Relaxed crystal structures

Mn2O3 (P-31c), relaxed in r2SCAN+U:
{"group": "P-31c", "cell": {"a": 5.026, "c": 9.459}, "sites": [["Mn", "4f", "1/3", "2/3", 0.5447], ["Mn", "2c", "1/3", "2/3", 0.25], ["Mn", "2a", 0, 0, 0.25], ["O", "12i", 0.3013, 0.3447, 0.3649]]}
